Relaxed structures: Im-3m Ta(110) on P21/c LaVO4(010)

6 cells of Ta(110) on 1 of LaVO4(010), with [001] along [100]; the film is strained by +2.0% and −3.2% in the plane and +0.5% along its normal. The learned potential PET-MAD placed the film on the substrate, for up to three pairs of terminations. DFT then relaxed up to 6 Å on each side of the interface, with the rest of the substrate held and the rest of the film rigid, and the same atoms of each slab alone.

The strained slab of Im-3m Ta(110) alone (Ta30), relaxed in r2SCAN+rVV10:
30
Lattice="6.707 0 0 -1.8126 6.7786 0 0 0 22.4" pbc="T T F"
Ta 2.46 2.242 6.608
Ta 5.813 2.242 6.608
Ta 0.738 4.502 6.608
Ta 4.091 4.502 6.608
Ta -0.984 6.761 6.608
Ta 2.369 6.761 6.608
Ta 0.783 2.242 8.867
Ta 4.136 2.242 8.867
Ta -0.939 4.501 8.867
Ta 2.414 4.501 8.867
Ta 0.692 6.761 8.867
Ta 4.046 6.761 8.867
Ta 2.46 2.241 11.201
Ta 5.813 2.241 11.201
Ta 0.738 4.501 11.201
Ta 4.091 4.501 11.201
Ta -0.984 6.761 11.201
Ta 2.369 6.761 11.201
Ta 0.782 2.243 13.571
Ta 4.136 2.243 13.571
Ta -0.94 4.502 13.571
Ta 2.414 4.502 13.571
Ta 0.692 6.762 13.571
Ta 4.045 6.762 13.571
Ta 2.456 2.242 15.783
Ta 5.809 2.242 15.783
Ta 0.734 4.501 15.783
Ta 4.087 4.501 15.783
Ta -0.988 6.761 15.783
Ta 2.365 6.761 15.783
